Relaxed structures from a DFT study of O on As's site at the extrinsic stacking fault on (111) in GaAs (F-43m)

They can include metastable forms, forms that only their symmetry keeps from distorting, and reference structures, such as a clean host or a free molecule. Many lattices were held, and may come from another functional. Learned potentials proposed many of the starting structures, and made any amorphous part.

A periodic cell with the fault and a point defect at one site (83 As, 84 Ga and 1 O atoms, charge +1), relaxed in r2SCAN:
168
Lattice="12.0318 -6.9465 0 0 13.8931 0 0 0 22.9622" pbc="T T T"
Ga 10.043 -3.484 0.004
Ga 6.003 3.464 0.003
Ga 2.006 10.435 0.003
As 8.031 -0.005 2.431
As 10.021 3.467 2.432
As 8.015 6.941 2.432
As 0.001 6.954 2.432
As 4.013 6.953 2.432
As 6.025 10.413 2.431
As 10.055 -3.491 2.478
As 0.002 -0.002 2.457
As 4.013 -0.002 2.455
As 2.007 3.472 2.456
As 5.993 3.457 2.475
As 2.007 10.447 2.476
Ga 6.028 -1.165 3.242
Ga 2.007 5.799 3.243
Ga 10.018 5.782 3.243
Ga 10.036 -1.16 3.254
Ga 2.008 -1.119 3.309
Ga 0.039 2.293 3.314
Ga 3.978 2.293 3.309
Ga 8.019 2.308 3.254
Ga 6.01 5.786 3.255
Ga -0.001 9.268 3.255
Ga 4.016 9.268 3.254
Ga 8.028 9.254 3.254
As 6.029 -1.165 5.696
As 10.035 -1.158 5.713
As 8.023 2.308 5.713
As 2.008 5.799 5.698
As 6.011 5.788 5.714
As 10.019 5.782 5.698
As -0.001 9.267 5.714
As 4.018 9.265 5.713
As 8.026 9.255 5.713
As 2.01 -1.122 5.811
As 0.046 2.289 5.82
As 3.983 2.294 5.811
Ga 4.031 -2.316 6.532
Ga 8.032 -2.321 6.525
Ga 6.027 1.14 6.532
Ga 10.03 1.157 6.537
Ga 0.012 4.64 6.527
Ga 4.002 4.642 6.534
Ga 8.016 4.625 6.525
Ga 12.019 4.634 6.533
Ga 2.008 8.113 6.526
Ga 6.019 8.102 6.537
Ga 10.026 8.09 6.527
Ga 2.023 1.149 6.828
As 10.098 -5.817 8.992
As 8.036 -2.324 8.996
As 3.991 -2.23 8.994
O 2.055 1.13 8.994
As 5.931 1.134 8.994
As 10.027 1.165 9.006
As 0.06 4.585 8.992
As 3.945 4.554 8.995
As 8.007 4.623 8.996
As 2.006 8.121 8.997
As 6.011 8.1 9.006
As 0.033 11.674 8.995
Ga 2.02 -0.895 9.722
Ga 3.787 2.171 9.721
Ga 8.055 -4.639 9.829
Ga 6.033 -1.167 9.831
Ga 10.05 -1.183 9.829
Ga 0.139 2.236 9.765
Ga 7.973 2.307 9.827
Ga 5.982 5.748 9.826
Ga 2.013 5.807 9.834
Ga 10.014 5.774 9.834
Ga 0.018 9.312 9.826
Ga 3.994 9.307 9.827
As 2.007 -1.085 12.201
As 0.054 2.285 12.227
As 3.949 2.278 12.2
As 6.015 -1.157 12.278
As 10.038 -1.156 12.272
As 8.011 2.305 12.27
As 12.026 2.33 12.27
As 2.005 5.791 12.279
As 6 5.787 12.27
As 10.024 5.788 12.279
As 4.015 9.276 12.27
As 8.026 9.252 12.272
Ga 5.984 3.456 13.04
Ga 2.004 10.455 13.041
Ga 6.023 -3.467 13.103
Ga 10.044 -3.483 13.052
Ga 4.009 0.001 13.112
Ga 8.019 -0.01 13.103
Ga 2.011 3.476 13.11
Ga 10.014 3.477 13.102
Ga 8.017 6.935 13.102
Ga 0.008 6.956 13.102
Ga 4.001 6.955 13.102
Ga 0 13.887 13.11
As 10.045 -3.484 15.534
As 5.994 3.461 15.526
As 2.005 10.445 15.527
As 6.024 -3.474 15.568
As 4.012 -0.001 15.575
As 8.026 -0.007 15.568
As 2.006 3.475 15.574
As 10.017 3.472 15.568
As 8.015 6.939 15.568
As 12.03 6.945 15.574
As 0.003 6.955 15.568
As 4.007 6.955 15.567
Ga 8.034 -4.634 16.378
Ga 2.006 -1.155 16.396
Ga 6.022 -1.161 16.396
Ga 10.035 -1.167 16.378
Ga 0.004 2.313 16.394
Ga 4.008 2.313 16.395
Ga 8.005 2.314 16.376
Ga 2.006 5.796 16.395
Ga 6.006 5.776 16.375
Ga 10.021 5.785 16.395
Ga 0.006 9.276 16.376
Ga 4.004 9.276 16.376
As 8.029 -4.632 18.837
As 10.03 -1.165 18.837
As 0 2.314 18.85
As 8.013 2.315 18.835
As 6.012 5.781 18.835
As 0.004 9.268 18.835
As 4.006 9.268 18.835
As 2.005 -1.159 18.851
As 6.02 -1.161 18.854
As 4.01 2.314 18.851
As 2.005 5.792 18.853
As 10.022 5.785 18.853
Ga 10.026 1.158 19.643
Ga 6.015 8.103 19.643
Ga 10.028 -5.791 19.67
Ga 4.011 -2.316 19.67
Ga 8.03 -2.321 19.67
Ga 2.006 1.157 19.667
Ga 6.015 1.156 19.67
Ga 0.002 4.63 19.67
Ga 4.009 4.63 19.67
Ga 8.013 4.626 19.668
Ga 2.005 8.113 19.669
Ga 0 11.578 19.67
As 4.013 -2.315 22.131
As 8.036 -2.325 22.133
As 2.006 1.156 22.128
As 6.016 1.154 22.131
As 10.027 1.156 22.105
As 0.004 4.629 22.131
As 4.008 4.629 22.131
As 8.009 4.622 22.131
As 2.006 8.118 22.131
As 6.016 8.102 22.105
As 10.029 8.1 22.131
As -0.001 11.578 22.132
Ga 4.009 0 22.949
Ga 8.028 -0.004 22.934
Ga 10.022 3.468 22.935
Ga 8.016 6.942 22.935
Ga 0 6.951 22.935
Ga 4.012 6.951 22.935
Ga 6.022 10.414 22.934
Ga 0.004 0 22.95
Ga 2.006 3.468 22.95

A periodic cell with the fault and a point defect at one site (83 As, 84 Ga and 1 O atoms, charge +1), relaxed in r2SCAN:
168
Lattice="12.0318 -6.9465 0 0 13.8931 0 0 0 22.9622" pbc="T T T"
As 6.009 -3.47 2.423
As 10.028 -3.474 2.43
As 0.001 -0.001 2.437
As 4.011 -0.002 2.43
As 8.022 -0.001 2.448
As 2.005 3.473 2.43
As 6.024 3.477 2.424
As 10.027 3.473 2.43
As 0.001 6.937 2.424
As 4.011 6.946 2.448
As 8.022 6.945 2.43
As 2.007 10.419 2.43
Ga 8.019 -4.63 3.244
Ga 4.014 2.316 3.245
Ga 0.001 9.258 3.244
Ga 2.007 -1.159 3.252
Ga 6.012 -1.16 3.258
Ga 10.031 -1.162 3.258
Ga 0.001 2.316 3.252
Ga 8.023 2.32 3.258
Ga 2.002 5.785 3.258
Ga 6.021 5.787 3.258
Ga 10.026 5.787 3.252
Ga 4.011 9.266 3.258
As 8.022 -4.632 5.708
As 2.004 -1.158 5.713
As 6.009 -1.161 5.718
As 10.033 -1.164 5.718
As 0.001 2.313 5.713
As 4.011 2.314 5.708
As 8.024 2.323 5.718
As 2 5.782 5.718
As 6.024 5.786 5.718
As 10.029 5.789 5.713
As 0.001 9.262 5.708
As 4.009 9.269 5.718
Ga 10.03 -5.791 6.536
Ga 8.02 -2.315 6.53
Ga 2.003 1.156 6.537
Ga 6.019 1.159 6.53
Ga 10.028 1.155 6.53
Ga 4.014 4.631 6.53
Ga 2.006 8.101 6.53
Ga 6.015 8.105 6.53
Ga 0.001 11.58 6.536
Ga 4 -2.309 6.559
Ga 0.001 4.617 6.558
Ga 8.034 4.637 6.558
As 10.025 -5.789 9.019
As 3.986 -2.302 9.045
As 8.015 -2.313 9.003
As 2.006 1.158 9.02
As 6.021 1.162 9.003
As 10.028 1.15 9.002
As 0 4.602 9.045
As 4.017 4.633 9.003
As 8.046 4.645 9.045
As 2.005 8.097 9.003
As 6.01 8.108 9.002
As 0 11.576 9.019
Ga 8.012 -4.627 9.816
Ga 6.011 -1.152 9.826
Ga 10.023 -1.165 9.826
Ga 4.019 2.32 9.817
Ga 8.028 2.315 9.826
Ga 2.008 5.781 9.826
Ga 6.02 5.794 9.826
Ga 0 9.251 9.816
Ga 4.003 9.262 9.826
Ga 1.969 -1.138 9.875
Ga -0.001 2.274 9.875
Ga 10.062 5.809 9.874
As 8.012 -4.626 12.267
As 6.014 -1.152 12.283
As 10.022 -1.162 12.283
As 4.02 2.321 12.267
As 8.027 2.314 12.283
As 2.01 5.784 12.283
As 6.018 5.794 12.283
As 0 9.251 12.267
As 4.005 9.26 12.283
As 1.974 -1.14 12.376
As 0 2.279 12.376
As 10.057 5.806 12.376
Ga 6.008 -3.469 13.095
Ga 10.009 -3.476 13.1
Ga 4.016 0.015 13.101
Ga 8.021 -0.001 13.107
Ga 2.022 3.47 13.1
Ga 6.024 3.477 13.095
Ga 10.037 3.459 13.101
Ga 0 6.937 13.095
Ga 4.01 6.946 13.107
Ga 8.014 6.962 13.101
Ga 1.994 10.406 13.1
Ga 12.03 6.945 13.368
As 10.05 -3.562 15.562
As 6.002 -3.465 15.566
As 3.92 0.024 15.563
As 8.021 0 15.575
As 1.982 3.384 15.562
As 6.03 3.481 15.565
As 10.091 3.539 15.563
As 0 6.93 15.565
As 4.011 6.946 15.575
O 12.028 6.945 15.571
As 8.111 6.969 15.563
As 1.94 10.484 15.563
Ga 1.792 -1.036 16.3
Ga 0 2.07 16.3
Ga 10.244 5.914 16.297
Ga 8.005 -4.622 16.403
Ga 10.042 -1.202 16.396
Ga 5.969 -1.149 16.395
Ga 4.027 2.324 16.403
Ga 8.053 2.352 16.396
Ga 1.99 5.744 16.395
Ga 6.064 5.797 16.396
Ga 0 9.244 16.403
Ga 3.98 9.298 16.396
As 10.022 -1.17 18.841
As 1.945 -1.124 18.775
As 6.008 -1.149 18.841
As 0 2.246 18.775
As 8.034 2.317 18.841
As 2.01 5.776 18.841
As 6.024 5.798 18.841
As 10.086 5.823 18.773
As 3.998 9.264 18.841
As 8.019 -4.63 18.852
As 4.013 2.316 18.853
As 0 9.259 18.852
Ga 3.984 -2.3 19.609
Ga 0.001 4.599 19.609
Ga 8.049 4.646 19.609
Ga 10.027 -5.79 19.671
Ga 8.013 -2.317 19.669
Ga 10.032 1.15 19.669
Ga 2.006 1.157 19.671
Ga 6.02 1.165 19.669
Ga 4.02 4.63 19.669
Ga 2 8.097 19.669
Ga 6.013 8.113 19.669
Ga -0.001 11.577 19.671
As 10.028 -5.79 22.121
As 3.989 -2.304 22.08
As 8.016 -2.313 22.122
As 2.004 1.156 22.121
As 6.022 1.16 22.122
As 10.026 1.15 22.122
As 0 4.605 22.081
As 4.017 4.634 22.122
As 8.043 4.643 22.08
As 2.006 8.097 22.122
As 6.01 8.107 22.122
As 0 11.578 22.121
Ga 6 -3.465 22.922
Ga 10.026 -3.474 22.934
Ga 0 -0.001 22.944
Ga 4.012 0.001 22.934
Ga 2.007 3.473 22.934
Ga 6.033 3.482 22.923
Ga 10.027 3.471 22.934
Ga 0.001 6.927 22.923
Ga 8.021 6.947 22.934
Ga 2.005 10.418 22.934
Ga 8.022 -0.001 22.952
Ga 4.011 6.946 22.952

A periodic cell with the fault and a point defect at one site (83 As, 84 Ga and 1 O atoms, charge +1), relaxed in r2SCAN:
168
Lattice="12.0318 -6.9465 0 0 13.8931 0 0 0 22.9622" pbc="T T T"
Ga 4.011 0.043 0.024
Ga 2.042 3.454 0.024
Ga 5.98 3.454 0.025
As 6.017 -3.474 2.439
As 10.023 -3.474 2.439
As 0.002 0.002 2.434
As 8.018 0.002 2.433
As 10.028 3.472 2.439
As -0.001 6.95 2.439
As 4.01 6.944 2.433
As 8.02 6.95 2.439
As 2.002 10.419 2.439
As 4.01 0.043 2.526
As 2.042 3.452 2.525
As 5.977 3.452 2.526
Ga 12.027 -4.629 3.25
Ga 6.016 -1.162 3.249
Ga 10.023 -1.155 3.243
Ga 8.025 2.317 3.249
Ga 2.001 5.793 3.249
Ga 6.019 5.792 3.249
Ga 10.029 5.791 3.243
Ga 4.01 9.259 3.243
Ga 8.021 -4.63 3.264
Ga 0 9.263 3.264
Ga 2.004 12.731 3.25
Ga 4.009 2.315 3.527
As 10.013 -1.151 5.697
As 2.062 -1.088 5.699
As 5.958 -1.09 5.698
As 0.089 2.329 5.698
O 4.007 2.312 5.716
As 7.932 2.33 5.698
As 2.035 5.705 5.698
As 5.984 5.703 5.698
As 10.039 5.795 5.697
As 4.01 9.247 5.697
As -0.001 9.262 5.72
As 8.021 9.261 5.72
Ga 10.075 -5.787 6.542
Ga 7.995 -2.277 6.542
Ga 12.019 -2.309 6.526
Ga 9.979 1.16 6.542
Ga 2.223 1.283 6.45
Ga 5.803 1.278 6.453
Ga 4.009 4.386 6.453
Ga 8.033 4.638 6.527
Ga 2.026 8.062 6.542
Ga 5.994 8.061 6.542
Ga 0.027 11.618 6.542
Ga 4.01 11.563 6.526
As 2.065 1.19 8.938
As 5.957 1.19 8.94
As 4.01 4.562 8.94
As 10.04 -5.785 9.002
As 8.01 -2.309 9.002
As 12.017 -2.309 8.99
As 10.013 1.161 9.001
As 8.036 4.638 8.99
As 2.007 8.089 9.002
As 6.014 8.089 9.001
As 0.012 11.585 9.002
As 4.011 11.56 8.99
Ga 10.015 -1.153 9.828
Ga 2.023 -1.144 9.79
Ga 5.998 -1.145 9.791
Ga 0.022 2.321 9.79
Ga 7.999 2.321 9.79
Ga 2.009 5.764 9.79
Ga 6.012 5.764 9.79
Ga 10.038 5.793 9.828
Ga 4.011 9.248 9.827
Ga 0 9.26 9.817
Ga 8.021 9.26 9.816
Ga 4.01 2.314 9.895
As 8.023 -4.632 12.267
As 10.028 -1.159 12.275
As 2.009 -1.143 12.252
As 6.015 -1.143 12.252
As 0.016 2.308 12.252
As 4.012 2.314 12.321
As 8.008 2.308 12.252
As 2.019 5.778 12.252
As 6.005 5.778 12.252
As 10.028 5.788 12.275
As 0.002 9.261 12.267
As 4.012 9.261 12.275
Ga 6.018 -3.464 13.085
Ga 10.037 -3.481 13.084
Ga 0.003 0 13.1
Ga 4.012 -0.009 13.111
Ga 8.021 0 13.1
Ga 1.999 3.476 13.111
Ga 6.024 3.476 13.111
Ga 10.019 3.466 13.085
Ga 0.011 6.941 13.085
Ga 4.012 6.943 13.1
Ga 8.012 6.941 13.085
Ga 2.006 10.43 13.085
As 6.019 -3.467 15.559
As 10.033 -3.477 15.559
As 4.012 -0.003 15.578
As 8.025 -0.001 15.574
As 2.004 3.475 15.578
As 6.02 3.475 15.578
As 10.024 3.469 15.559
As 0.008 6.945 15.559
As 4.012 6.949 15.573
As 8.017 6.945 15.559
As 2.006 10.426 15.559
As -0.001 13.892 15.573
Ga 8.024 -4.631 16.378
Ga 2.006 -1.157 16.397
Ga 6.02 -1.158 16.397
Ga 10.037 -1.163 16.388
Ga 0.001 2.315 16.397
Ga 4.013 2.316 16.39
Ga 8.024 2.315 16.396
Ga 2.008 5.791 16.396
Ga 6.017 5.791 16.396
Ga 10.02 5.784 16.388
Ga 0.002 9.262 16.378
Ga 4.013 9.272 16.387
As 8.022 -4.63 18.838
As 4.012 2.317 18.85
As 0.001 9.263 18.838
As 2.004 -1.156 18.856
As 6.019 -1.156 18.856
As 10.04 -1.164 18.852
As 0.001 2.314 18.856
As 8.022 2.314 18.856
As 2.008 5.791 18.856
As 6.015 5.791 18.856
As 10.015 5.783 18.853
As 4.011 9.277 18.852
Ga 4.012 -2.3 19.688
Ga 8.028 -2.316 19.662
Ga 2.009 1.16 19.67
Ga 6.015 1.16 19.67
Ga 10.032 1.155 19.662
Ga 0.014 4.625 19.688
Ga 4.012 4.63 19.669
Ga 8.009 4.625 19.688
Ga 12.027 4.63 19.662
Ga 2.008 8.111 19.662
Ga 6.016 8.111 19.661
Ga 10.023 8.102 19.662
As 8.027 -2.316 22.122
As 2.004 1.158 22.136
As 6.017 1.158 22.136
As 10.031 1.155 22.122
As 4.011 4.634 22.136
As 12.026 4.631 22.122
As 2.006 8.112 22.121
As 6.014 8.112 22.121
As 10.022 8.102 22.122
As 4.01 -2.287 22.162
As 0.024 4.619 22.162
As 7.997 4.619 22.162
Ga 6.019 -3.466 22.942
Ga 10.03 -3.477 22.942
Ga 8.027 -0.002 22.938
Ga 10.023 3.469 22.942
Ga 0.006 6.948 22.942
Ga 8.015 6.948 22.942
Ga 12.026 6.945 22.939
Ga 4.011 6.955 22.938
Ga 2.002 10.427 22.942

A periodic cell with the fault and a point defect at one site (83 As, 84 Ga and 1 O atoms, charge +1), relaxed in r2SCAN:
168
Lattice="12.0318 -6.9465 0 0 13.8931 0 0 0 22.9622" pbc="T T T"
Ga 0.002 0.001 0.253
As 10.06 -3.557 2.425
As 6.007 -3.468 2.43
O 0.001 0.003 2.436
As 3.926 0.015 2.425
As 8.023 0 2.439
As 1.977 3.389 2.425
As 6.03 3.479 2.43
As 10.085 3.541 2.425
As 0.002 6.933 2.43
As 4.013 6.945 2.439
As 8.11 6.961 2.425
As 1.951 10.487 2.425
Ga 1.799 -1.037 3.17
Ga 0.002 2.069 3.168
Ga 10.239 5.91 3.17
Ga 8.015 -4.626 3.253
Ga 5.974 -1.152 3.259
Ga 10.046 -1.2 3.26
Ga 4.023 2.321 3.253
Ga 8.052 2.351 3.26
Ga 1.991 5.746 3.259
Ga 6.063 5.794 3.26
Ga 0.003 9.251 3.253
Ga 3.986 9.297 3.26
As 1.947 -1.124 5.643
As 0.002 2.245 5.642
As 10.088 5.823 5.643
As 8.024 -4.632 5.705
As 10.023 -1.17 5.705
As 6.011 -1.149 5.705
As 4.012 2.314 5.705
As 8.036 2.315 5.705
As 2.012 5.777 5.705
As 6.025 5.798 5.705
As 0.002 9.262 5.705
As 4 9.262 5.705
Ga 10.028 -5.789 6.543
Ga 3.987 -2.302 6.478
Ga 8.014 -2.322 6.535
Ga 2.009 1.158 6.543
Ga 6.018 1.167 6.535
Ga 10.038 1.152 6.535
Ga 0.002 4.6 6.477
Ga 4.022 4.625 6.535
Ga 8.049 4.645 6.478
Ga 1.998 8.098 6.535
Ga 6.018 8.115 6.535
Ga 0.002 11.575 6.543
As 10.026 -5.789 9.005
As 3.991 -2.305 8.962
As 8.015 -2.315 9
As 2.006 1.157 9.005
As 6.021 1.163 9.001
As 10.03 1.15 9.001
As 0.001 4.607 8.962
As 4.018 4.631 9.001
As 8.041 4.642 8.963
As 2.003 8.097 9.001
As 6.012 8.109 9.001
As 0 11.576 9.005
Ga 8.017 -4.63 9.823
Ga 2.003 -1.157 9.826
Ga 6.003 -1.158 9.811
Ga 10.033 -1.171 9.811
Ga 0 2.312 9.826
Ga 4.015 2.317 9.823
Ga 8.028 2.326 9.811
Ga 1.999 5.776 9.811
Ga 6.029 5.789 9.811
Ga 10.029 5.789 9.827
Ga 0 9.257 9.823
Ga 4.003 9.272 9.811
As 8.022 -4.632 12.277
As 2.005 -1.158 12.279
As 6.009 -1.161 12.269
As 10.032 -1.161 12.269
As -0.001 2.316 12.279
As 4.008 2.315 12.277
As 8.02 2.323 12.27
As 1.998 5.785 12.269
As 6.021 5.785 12.27
As 10.025 5.788 12.279
As -0.001 9.264 12.277
As 4.01 9.269 12.269
Ga 6.019 -3.476 13.105
Ga 10.025 -3.474 13.104
Ga -0.001 0 13.1
Ga 4.009 0 13.104
Ga 8.02 0 13.082
Ga 2.004 3.472 13.104
Ga 6.011 3.471 13.105
Ga 10.026 3.473 13.104
Ga 4.009 6.946 13.082
Ga 8.02 6.947 13.104
Ga -0.001 6.951 13.105
Ga 2.003 10.42 13.104
As 6.026 -3.479 15.581
As 10.028 -3.472 15.578
As -0.001 0 15.574
As 4.009 -0.002 15.578
As 8.021 0 15.559
As 2.002 3.474 15.578
As 6.004 3.467 15.582
As 10.024 3.475 15.579
As 4.01 6.947 15.559
As 8.021 6.945 15.578
As -0.001 6.959 15.581
As 2.006 10.422 15.578
Ga 8.034 -4.638 16.414
Ga 2.002 -1.156 16.396
Ga 6.02 -1.159 16.389
Ga 10.026 -1.153 16.389
Ga -0.001 2.313 16.396
Ga 3.997 2.308 16.414
Ga 8.017 2.313 16.389
Ga 2.005 5.794 16.389
Ga 6.011 5.787 16.389
Ga 10.028 5.791 16.396
Ga 0 9.278 16.414
Ga 4.014 9.26 16.389
As 6.021 -1.161 18.848
As 10.027 -1.152 18.848
As 8.016 2.313 18.848
As 2.005 5.795 18.848
As 6.011 5.786 18.848
As 4.016 9.26 18.848
As 8.045 -4.645 18.886
As 2.006 -1.158 18.862
As 0 2.317 18.862
As 3.987 2.302 18.886
As 10.025 5.788 18.862
As 0 9.29 18.886
Ga 10.063 -5.809 19.711
Ga 4.017 -2.319 19.664
Ga 8.027 -2.316 19.667
Ga 1.97 1.137 19.712
Ga 6.013 1.153 19.667
Ga 10.025 1.163 19.667
Ga 0.001 4.639 19.664
Ga 4.005 4.631 19.667
Ga 8.015 4.627 19.664
Ga 2.008 8.11 19.667
Ga 6.02 8.1 19.667
Ga 0 11.62 19.712
As 4.01 -2.315 22.122
As 8.022 -2.314 22.126
As 6.019 1.157 22.126
As 10.027 1.156 22.126
As 0.002 4.628 22.122
As 4.013 4.633 22.126
As 8.025 4.632 22.122
As 2.008 8.103 22.126
As 6.016 8.104 22.126
As 10.065 -5.81 22.212
As 1.97 1.136 22.213
As 0.001 11.621 22.213
Ga 6.015 -3.472 22.935
Ga 10.025 -3.47 22.938
Ga 4.017 0.002 22.938
Ga 8.023 0 22.947
Ga 2.011 3.476 22.938
Ga 6.02 3.474 22.935
Ga 10.028 3.468 22.938
Ga 0.002 6.943 22.935
Ga 4.013 6.947 22.947
Ga 8.019 6.948 22.938
Ga 2.008 10.415 22.938

A periodic cell with the fault and a point defect at one site (83 As, 84 Ga and 1 O atoms, charge +1), relaxed in r2SCAN:
168
Lattice="12.0318 -6.9465 0 0 13.8931 0 0 0 22.9622" pbc="T T T"
As 10.027 -3.474 2.433
As 0.061 0.033 2.367
As 3.952 0.034 2.365
As 8.015 0.008 2.43
As 12.029 -0.012 2.43
As 2.007 3.403 2.365
As 6.018 3.473 2.433
As 10.039 3.474 2.43
As 4.016 6.935 2.43
As 8.029 6.955 2.43
As 2.006 10.418 2.433
As 6.005 10.421 2.43
Ga 5.992 -1.144 3.199
Ga 2.007 5.758 3.199
Ga 10.053 5.803 3.199
Ga 8.021 -4.623 3.255
Ga 2.007 -1.16 3.26
Ga 10.019 -1.161 3.255
Ga 0 2.316 3.26
Ga 4.013 2.315 3.26
Ga 8.024 2.323 3.255
Ga 6.025 5.785 3.255
Ga 0.008 9.255 3.255
Ga 4.005 9.255 3.255
As 8.017 -4.628 5.707
As 2.006 -1.157 5.708
As 10.022 -1.156 5.707
As 5.995 -1.146 5.67
As 0.002 2.314 5.708
As 4.01 2.314 5.708
As 8.027 2.318 5.707
As 2.006 5.763 5.67
As 6.022 5.79 5.707
As 10.049 5.801 5.67
As 0.001 9.255 5.707
As 4.011 9.255 5.707
Ga 10.027 -5.787 6.528
Ga 8.007 -2.307 6.515
Ga 2.007 1.157 6.537
Ga 6.018 1.159 6.528
Ga 10.028 1.157 6.54
Ga -0.001 4.63 6.528
Ga 4.014 4.63 6.528
Ga 8.038 4.639 6.515
Ga 2.006 8.085 6.515
Ga 6.017 8.104 6.54
Ga 0.003 11.575 6.528
Ga 4.01 11.575 6.528
As 10.026 -5.79 8.999
As 4.011 -2.317 8.999
As 8.013 -2.312 8.991
As 2.006 1.157 9.005
As 6.017 1.157 8.999
As 10.027 1.157 9.012
As 0 4.63 8.999
As 4.011 4.631 8.999
As 8.03 4.635 8.991
As 2.006 8.094 8.991
As 6.016 8.103 9.012
As 0 11.576 8.999
Ga 8.023 -4.626 9.823
Ga 12.03 -4.631 9.82
Ga 6.012 -1.157 9.826
Ga 10.022 -1.163 9.823
Ga 4.012 2.315 9.82
Ga 8.019 2.32 9.823
Ga 2.005 5.783 9.826
Ga 6.02 5.783 9.823
Ga 10.03 5.79 9.826
Ga 0.006 9.26 9.823
Ga 4.005 9.26 9.823
Ga 2.005 12.732 9.82
As 8.028 -4.628 12.283
As 2.006 -1.157 12.279
As 6.013 -1.157 12.282
As 10.027 -1.166 12.283
As 0.001 2.314 12.279
As 4.01 2.314 12.279
As 8.015 2.318 12.283
As 2.006 5.785 12.282
As 6.016 5.781 12.283
As 10.029 5.79 12.282
As 0.007 9.265 12.283
As 4.004 9.265 12.283
Ga 10.037 -3.48 13.124
Ga 0.004 0.002 13.103
Ga 4.006 0.002 13.104
Ga 8.022 -0.001 13.098
Ga 2.005 3.467 13.104
Ga 6.005 3.466 13.123
Ga 10.026 3.471 13.098
Ga -0.001 6.947 13.099
Ga 4.011 6.947 13.098
Ga 8.02 6.946 13.098
Ga 2.005 10.431 13.123
Ga 6.016 10.418 13.098
As 6.021 -3.474 15.572
As 10.052 -3.488 15.61
As 0 -0.001 15.584
As 4.012 -0.001 15.584
As 8.025 -0.004 15.572
As 2.006 3.474 15.584
As 5.992 3.459 15.61
As 10.023 3.472 15.572
As 8.019 6.942 15.572
As 0.002 6.95 15.572
As 4.01 6.95 15.572
As 2.006 10.447 15.61
Ga 6.022 -1.161 16.392
Ga 10.033 -1.159 16.393
Ga 2.006 -1.116 16.437
Ga 0.038 2.294 16.437
Ga 3.975 2.294 16.437
Ga 8.019 2.311 16.392
Ga 2.006 5.794 16.392
Ga 6.012 5.788 16.392
Ga 10.022 5.785 16.392
Ga -0.001 9.266 16.393
Ga 4.014 9.266 16.393
Ga 8.025 9.258 16.392
As 6.015 -1.157 18.849
As 2.006 5.785 18.849
As 10.03 5.789 18.849
As 8.02 -4.632 18.851
As 10.027 -1.157 18.851
As 2.007 -1.115 18.937
As 0.039 2.293 18.937
As 3.975 2.294 18.937
As 8.025 2.315 18.851
As 6.018 5.79 18.851
As 0 9.26 18.851
As 4.013 9.26 18.851
Ga 10.023 -5.787 19.662
Ga 8.02 -2.315 19.66
Ga 12.029 -2.313 19.663
Ga 6.022 1.16 19.662
Ga 10.028 1.157 19.672
Ga 4.017 4.634 19.662
Ga 8.025 4.632 19.659
Ga 2.007 8.101 19.66
Ga 6.018 8.104 19.672
Ga 0.001 11.572 19.662
Ga 4.012 11.572 19.663
Ga 2.008 1.158 19.938
As 10.114 -5.774 22.111
As 8.012 -2.31 22.117
As 3.956 -2.249 22.112
O 2.01 1.159 22.12
As 5.931 1.173 22.112
As 10.028 1.157 22.126
As 0.032 4.547 22.112
As 3.982 4.547 22.111
As 8.033 4.636 22.116
As 2.007 8.091 22.117
As 6.017 8.103 22.126
As 0.058 11.643 22.111
Ga 10.019 -3.468 22.942
Ga 5.99 -3.439 22.946
Ga 7.978 0.005 22.946
Ga 0.209 0.119 22.856
Ga 3.802 0.122 22.854
Ga 2.008 3.227 22.853
Ga 6.027 3.478 22.942
Ga 10.055 3.508 22.947
Ga 0.019 6.904 22.947
Ga 3.995 6.904 22.946
Ga 8.067 6.952 22.947
Ga 2.007 10.408 22.942
